Relaxed structures from a DFT study of Si2H6 adsorbed on bare α-quartz SiO2(0001), closed by siloxane bridges

They can include metastable forms and reference structures, such as a clean host or a free molecule. Learned potentials proposed many of the starting structures, and made any amorphous part.

A slab (H20O77Si37), relaxed in r2SCAN+rVV10 with the first 56 atoms held:
134
Lattice="12.8783 0 0 -6.4392 11.153 0 0 0 29" pbc="T T F"
O 4.898 0.035 5
H 0.004 0.703 5.009
O 0.299 1.628 5
H 8.283 2.296 5.009
O 8.578 3.221 5
H 3.683 3.89 5.009
O 3.978 4.815 5
H -0.916 5.483 5.009
O -0.621 6.408 5
H 7.363 7.076 5.009
O 7.658 8.001 5
H 2.764 8.669 5.009
O 3.058 9.595 5
H -1.836 10.263 5.009
H 6.634 0.006 5.192
H 2.035 1.599 5.192
H 10.314 3.192 5.192
H 5.714 4.786 5.192
H 1.115 6.379 5.192
H -3.485 7.972 5.192
H 4.794 9.565 5.192
O 7.541 0.274 5.441
O 2.942 1.867 5.441
O -1.658 3.46 5.441
O 6.621 5.053 5.441
O 2.022 6.647 5.441
O -2.578 8.24 5.441
O 5.701 9.833 5.441
Si 4.106 0.968 6.098
Si -0.493 2.562 6.098
Si 7.786 4.155 6.098
Si 3.187 5.748 6.098
Si -1.413 7.341 6.098
Si 6.866 8.935 6.098
Si 2.267 10.528 6.098
O 9.677 0.513 6.697
O 5.077 2.107 6.697
O 0.478 3.7 6.697
O 8.757 5.293 6.697
O 4.157 6.887 6.697
O -0.442 8.48 6.697
O -5.042 10.073 6.697
O -0.869 1.538 7.291
O 7.41 3.131 7.291
O 2.81 4.724 7.291
O -1.789 6.317 7.291
O 6.49 7.911 7.291
O 1.891 9.504 7.291
O -2.709 11.097 7.291
Si 10.744 0.739 7.89
Si 6.144 2.333 7.89
Si 1.545 3.926 7.89
Si -3.054 5.519 7.89
Si 5.224 7.113 7.89
Si 0.625 8.706 7.89
Si -3.974 10.299 7.89
O 6.548 0.882 8.457
O 1.943 2.473 8.456
O 10.226 4.067 8.457
O 5.626 5.66 8.453
O 1.024 7.254 8.458
O -3.574 8.846 8.455
O 4.704 10.439 8.457
O 10.155 1.574 9.134
O 5.553 3.168 9.134
O 0.957 4.761 9.135
O -3.65 6.352 9.132
O 4.635 7.947 9.135
O 0.036 9.543 9.134
O -4.568 11.132 9.133
Si 1.859 1.48 9.717
Si 10.143 3.075 9.719
Si 5.542 4.669 9.716
Si 0.943 6.261 9.72
Si -3.66 7.853 9.715
Si 4.621 9.447 9.72
Si 0.024 11.043 9.719
O 5.151 0.002 10.667
O 7.705 0.243 10.692
O 0.547 1.587 10.667
O 3.103 1.83 10.686
O 8.83 3.179 10.668
O -1.493 3.43 10.69
O 4.229 4.78 10.663
O 6.786 5.024 10.686
O -0.369 6.365 10.67
O 2.186 6.619 10.69
O 7.907 7.962 10.666
O -2.414 8.202 10.683
O 3.31 9.553 10.67
O 5.865 9.803 10.69
Si 7.833 0.319 12.307
Si 0.508 1.434 12.292
Si 3.232 1.911 12.3
Si 8.788 3.028 12.293
Si -1.366 3.505 12.305
Si 4.188 4.622 12.288
Si 6.912 5.101 12.301
Si -0.411 6.213 12.295
Si 2.313 6.692 12.306
Si 7.868 7.809 12.291
Si -2.285 8.282 12.297
Si 3.268 9.4 12.295
Si 5.992 9.879 12.305
Si -1.332 10.993 12.291
O 8.862 1.477 12.712
O 4.267 3.068 12.691
O -0.335 4.661 12.709
O 7.944 6.257 12.705
O 3.344 7.848 12.71
O -1.249 9.438 12.688
O -5.854 11.036 12.707
O 3.763 0.497 12.856
O 6.377 0.598 12.938
O -0.839 2.089 12.855
O 1.779 2.193 12.931
O 7.441 3.684 12.851
O 10.058 3.786 12.934
O 2.841 5.274 12.853
O 5.458 5.379 12.931
O -1.759 6.868 12.854
O 0.859 6.971 12.936
O 6.522 8.464 12.855
O -3.738 8.568 12.928
O 1.921 10.056 12.858
O 4.539 10.158 12.935
H 5.962 2.992 15.114
H -1.32 10.377 15.342
H 3.72 2.407 15.792
Si 5.159 2.307 16.155
H 0.827 11.079 16.186
Si 5.797 0.066 16.359
H 5.365 3.007 17.449
H -1.014 10.703 17.701

A slab (H20O77Si37), relaxed in r2SCAN+rVV10 with the first 56 atoms held:
134
Lattice="12.8783 0 0 -6.4392 11.153 0 0 0 29" pbc="T T F"
O 4.898 0.035 5
H 0.004 0.703 5.009
O 0.299 1.628 5
H 8.283 2.296 5.009
O 8.578 3.221 5
H 3.683 3.89 5.009
O 3.978 4.815 5
H -0.916 5.483 5.009
O -0.621 6.408 5
H 7.363 7.076 5.009
O 7.658 8.001 5
H 2.764 8.669 5.009
O 3.058 9.595 5
H -1.836 10.263 5.009
H 6.634 0.006 5.192
H 2.035 1.599 5.192
H 10.314 3.192 5.192
H 5.714 4.786 5.192
H 1.115 6.379 5.192
H -3.485 7.972 5.192
H 4.794 9.565 5.192
O 7.541 0.274 5.441
O 2.942 1.867 5.441
O -1.658 3.46 5.441
O 6.621 5.053 5.441
O 2.022 6.647 5.441
O -2.578 8.24 5.441
O 5.701 9.833 5.441
Si 4.106 0.968 6.098
Si -0.493 2.562 6.098
Si 7.786 4.155 6.098
Si 3.187 5.748 6.098
Si -1.413 7.341 6.098
Si 6.866 8.935 6.098
Si 2.267 10.528 6.098
O 9.677 0.513 6.697
O 5.077 2.107 6.697
O 0.478 3.7 6.697
O 8.757 5.293 6.697
O 4.157 6.887 6.697
O -0.442 8.48 6.697
O -5.042 10.073 6.697
O -0.869 1.538 7.291
O 7.41 3.131 7.291
O 2.81 4.724 7.291
O -1.789 6.317 7.291
O 6.49 7.911 7.291
O 1.891 9.504 7.291
O -2.709 11.097 7.291
Si 10.744 0.739 7.89
Si 6.144 2.333 7.89
Si 1.545 3.926 7.89
Si -3.054 5.519 7.89
Si 5.224 7.113 7.89
Si 0.625 8.706 7.89
Si -3.974 10.299 7.89
O 6.545 0.881 8.459
O 1.945 2.474 8.458
O 10.223 4.067 8.459
O 5.622 5.66 8.456
O 1.024 7.253 8.456
O -3.57 8.847 8.455
O 4.705 10.44 8.456
O 10.154 1.574 9.134
O 5.548 3.166 9.131
O 0.954 4.761 9.134
O -3.645 6.355 9.133
O 4.635 7.948 9.135
O 0.037 9.541 9.135
O -4.564 11.133 9.134
Si 1.863 1.481 9.719
Si 10.142 3.074 9.72
Si 5.537 4.666 9.716
Si 0.943 6.261 9.718
Si -3.655 7.856 9.717
Si 4.622 9.448 9.719
Si 0.024 11.042 9.72
O 7.706 0.245 10.692
O 0.551 1.586 10.67
O 3.107 1.835 10.69
O 8.832 3.179 10.672
O -1.491 3.428 10.69
O 4.226 4.773 10.668
O 6.783 5.013 10.685
O -0.37 6.365 10.668
O 2.187 6.616 10.687
O 7.909 7.971 10.664
O -2.413 8.207 10.691
O 3.309 9.554 10.668
O 5.864 9.805 10.69
O -1.289 11.145 10.67
Si 7.832 0.319 12.307
Si 0.51 1.432 12.295
Si 3.234 1.911 12.305
Si 8.789 3.027 12.298
Si -1.363 3.504 12.305
Si 4.186 4.62 12.293
Si 6.911 5.096 12.299
Si -0.41 6.212 12.293
Si 2.314 6.693 12.302
Si 7.866 7.809 12.287
Si -2.287 8.282 12.306
Si 3.268 9.401 12.293
Si 5.991 9.879 12.305
Si -1.331 10.991 12.295
O 8.863 1.476 12.713
O 4.264 3.069 12.708
O -0.331 4.66 12.707
O 7.943 6.255 12.688
O 3.346 7.849 12.706
O -1.255 9.439 12.708
O -5.854 11.034 12.709
O 3.761 0.494 12.856
O 6.377 0.597 12.937
O -0.837 2.088 12.857
O 1.78 2.19 12.936
O 7.443 3.684 12.858
O 10.062 3.784 12.937
O 2.84 5.277 12.855
O 5.458 5.378 12.931
O -1.761 6.862 12.853
O 0.859 6.977 12.928
O 6.52 8.462 12.853
O -3.741 8.559 12.938
O 1.921 10.055 12.856
O 4.538 10.159 12.935
H 8.959 5.579 15.092
H -0.308 6.091 15.507
H -1.423 8.231 15.542
Si -1.281 6.933 16.25
Si -3.34 5.844 16.43
H 9.714 4.55 17.139
H 8.586 6.68 17.206
H -0.728 7.197 17.604

A slab (H20O77Si37), relaxed in r2SCAN+rVV10 with the first 56 atoms held:
134
Lattice="12.8783 0 0 -6.4392 11.153 0 0 0 29" pbc="T T F"
O 4.898 0.035 5
H 0.004 0.703 5.009
O 0.299 1.628 5
H 8.283 2.296 5.009
O 8.578 3.221 5
H 3.683 3.89 5.009
O 3.978 4.815 5
H -0.916 5.483 5.009
O -0.621 6.408 5
H 7.363 7.076 5.009
O 7.658 8.001 5
H 2.764 8.669 5.009
O 3.058 9.595 5
H -1.836 10.263 5.009
H 6.634 0.006 5.192
H 2.035 1.599 5.192
H 10.314 3.192 5.192
H 5.714 4.786 5.192
H 1.115 6.379 5.192
H -3.485 7.972 5.192
H 4.794 9.565 5.192
O 7.541 0.274 5.441
O 2.942 1.867 5.441
O -1.658 3.46 5.441
O 6.621 5.053 5.441
O 2.022 6.647 5.441
O -2.578 8.24 5.441
O 5.701 9.833 5.441
Si 4.106 0.968 6.098
Si -0.493 2.562 6.098
Si 7.786 4.155 6.098
Si 3.187 5.748 6.098
Si -1.413 7.341 6.098
Si 6.866 8.935 6.098
Si 2.267 10.528 6.098
O 9.677 0.513 6.697
O 5.077 2.107 6.697
O 0.478 3.7 6.697
O 8.757 5.293 6.697
O 4.157 6.887 6.697
O -0.442 8.48 6.697
O -5.042 10.073 6.697
O -0.869 1.538 7.291
O 7.41 3.131 7.291
O 2.81 4.724 7.291
O -1.789 6.317 7.291
O 6.49 7.911 7.291
O 1.891 9.504 7.291
O -2.709 11.097 7.291
Si 10.744 0.739 7.89
Si 6.144 2.333 7.89
Si 1.545 3.926 7.89
Si -3.054 5.519 7.89
Si 5.224 7.113 7.89
Si 0.625 8.706 7.89
Si -3.974 10.299 7.89
O 6.543 0.881 8.459
O 1.947 2.473 8.454
O 10.223 4.066 8.457
O 5.629 5.661 8.454
O 1.023 7.253 8.457
O -3.573 8.847 8.457
O 4.703 10.439 8.456
O 10.155 1.574 9.134
O 5.553 3.169 9.133
O 0.956 4.76 9.135
O -3.644 6.354 9.134
O 4.63 7.946 9.133
O 0.036 9.541 9.134
O -4.569 11.133 9.132
Si 1.861 1.481 9.715
Si 10.141 3.074 9.719
Si 5.543 4.67 9.716
Si 0.943 6.261 9.719
Si -3.655 7.854 9.719
Si 4.619 9.446 9.717
Si 0.023 11.041 9.72
O 7.705 0.243 10.691
O 0.548 1.596 10.663
O 3.105 1.828 10.686
O 8.829 3.178 10.669
O -1.495 3.432 10.69
O 4.229 4.782 10.661
O 6.786 5.021 10.688
O -0.369 6.365 10.669
O 2.185 6.619 10.689
O 7.911 7.96 10.668
O -2.411 8.209 10.688
O 3.308 9.553 10.668
O 5.864 9.798 10.685
O -1.289 11.144 10.671
Si 7.832 0.319 12.307
Si 0.508 1.437 12.288
Si 3.234 1.911 12.3
Si 8.786 3.027 12.294
Si -1.368 3.505 12.305
Si 4.187 4.622 12.285
Si 6.911 5.098 12.303
Si -0.411 6.212 12.294
Si 2.313 6.692 12.304
Si 7.867 7.806 12.292
Si -2.285 8.283 12.303
Si 3.268 9.4 12.294
Si 5.993 9.878 12.3
Si -1.331 10.991 12.296
O 8.863 1.476 12.71
O 4.269 3.068 12.688
O -0.335 4.66 12.709
O 7.942 6.254 12.707
O 3.345 7.848 12.708
O -1.255 9.44 12.711
O -5.851 11.036 12.691
O 3.759 0.493 12.855
O 6.378 0.598 12.937
O -0.839 2.088 12.854
O 1.781 2.19 12.933
O 7.439 3.682 12.855
O 10.057 3.785 12.935
O 2.84 5.274 12.851
O 5.457 5.379 12.931
O -1.758 6.867 12.855
O 0.859 6.97 12.935
O 6.522 8.463 12.854
O -3.739 8.562 12.932
O 1.922 10.056 12.857
O 4.541 10.159 12.932
H -4.66 10.02 15.132
H 3.852 2.194 15.324
H 0.657 0.886 15.83
H 4.919 0.119 15.927
Si -4.688 11.088 16.159
Si 3.809 1.047 16.265
H -4.988 10.468 17.475
H 4.034 1.572 17.636

A slab (H20O77Si37), relaxed in r2SCAN+rVV10 with the first 56 atoms held:
134
Lattice="12.8783 0 0 -6.4392 11.153 0 0 0 29" pbc="T T F"
O 4.898 0.035 5
H 0.004 0.703 5.009
O 0.299 1.628 5
H 8.283 2.296 5.009
O 8.578 3.221 5
H 3.683 3.89 5.009
O 3.978 4.815 5
H -0.916 5.483 5.009
O -0.621 6.408 5
H 7.363 7.076 5.009
O 7.658 8.001 5
H 2.764 8.669 5.009
O 3.058 9.595 5
H -1.836 10.263 5.009
H 6.634 0.006 5.192
H 2.035 1.599 5.192
H 10.314 3.192 5.192
H 5.714 4.786 5.192
H 1.115 6.379 5.192
H -3.485 7.972 5.192
H 4.794 9.565 5.192
O 7.541 0.274 5.441
O 2.942 1.867 5.441
O -1.658 3.46 5.441
O 6.621 5.053 5.441
O 2.022 6.647 5.441
O -2.578 8.24 5.441
O 5.701 9.833 5.441
Si 4.106 0.968 6.098
Si -0.493 2.562 6.098
Si 7.786 4.155 6.098
Si 3.187 5.748 6.098
Si -1.413 7.341 6.098
Si 6.866 8.935 6.098
Si 2.267 10.528 6.098
O 9.677 0.513 6.697
O 5.077 2.107 6.697
O 0.478 3.7 6.697
O 8.757 5.293 6.697
O 4.157 6.887 6.697
O -0.442 8.48 6.697
O -5.042 10.073 6.697
O -0.869 1.538 7.291
O 7.41 3.131 7.291
O 2.81 4.724 7.291
O -1.789 6.317 7.291
O 6.49 7.911 7.291
O 1.891 9.504 7.291
O -2.709 11.097 7.291
Si 10.744 0.739 7.89
Si 6.144 2.333 7.89
Si 1.545 3.926 7.89
Si -3.054 5.519 7.89
Si 5.224 7.113 7.89
Si 0.625 8.706 7.89
Si -3.974 10.299 7.89
O 6.542 0.88 8.456
O 1.944 2.473 8.456
O 10.228 4.067 8.455
O 5.624 5.66 8.456
O 1.028 7.254 8.457
O -3.575 8.846 8.456
O 4.705 10.441 8.459
O 10.151 1.575 9.133
O 5.555 3.168 9.134
O 0.956 4.761 9.134
O -3.644 6.353 9.134
O 4.634 7.948 9.134
O 0.029 9.539 9.132
O -4.564 11.133 9.134
Si 1.863 1.481 9.718
Si 10.142 3.075 9.716
Si 5.541 4.669 9.719
Si 0.944 6.262 9.718
Si -3.657 7.854 9.718
Si 4.623 9.448 9.72
Si 0.018 11.039 9.716
O 7.703 0.234 10.684
O 0.551 1.585 10.667
O 3.108 1.837 10.686
O 8.829 3.191 10.664
O -1.494 3.426 10.689
O 4.229 4.774 10.668
O 6.784 5.025 10.689
O -0.369 6.369 10.666
O 2.187 6.617 10.69
O 7.91 7.959 10.668
O -2.413 8.209 10.688
O 3.312 9.553 10.671
O 5.867 9.802 10.69
O -1.293 11.146 10.667
Si 7.831 0.316 12.299
Si 0.511 1.432 12.292
Si 3.234 1.913 12.302
Si 8.786 3.029 12.288
Si -1.366 3.502 12.304
Si 4.188 4.621 12.293
Si 6.912 5.099 12.304
Si -0.412 6.213 12.291
Si 2.312 6.692 12.305
Si 7.868 7.806 12.293
Si -2.286 8.284 12.304
Si 3.269 9.401 12.297
Si 5.995 9.877 12.305
Si -1.333 10.993 12.292
O 8.863 1.475 12.688
O 4.266 3.069 12.706
O -0.335 4.66 12.701
O 7.945 6.254 12.708
O 3.343 7.849 12.711
O -1.256 9.442 12.707
O -5.851 11.033 12.707
O 3.76 0.497 12.854
O 6.378 0.599 12.93
O -0.84 2.083 12.852
O 1.779 2.196 12.928
O 7.441 3.682 12.854
O 10.059 3.778 12.938
O 2.841 5.276 12.856
O 5.458 5.379 12.935
O -1.759 6.867 12.853
O 0.858 6.97 12.935
O 6.521 8.461 12.855
O -3.74 8.564 12.934
O 1.923 10.057 12.857
O 4.542 10.158 12.937
H 9.966 0.935 15.101
H -0.251 3.54 15.422
H 0.632 1.301 15.586
Si -0.267 2.295 16.23
Si 10.448 1.432 16.412
H 9.515 2.48 16.9
H 10.438 0.305 17.381
H 0.271 2.607 17.579
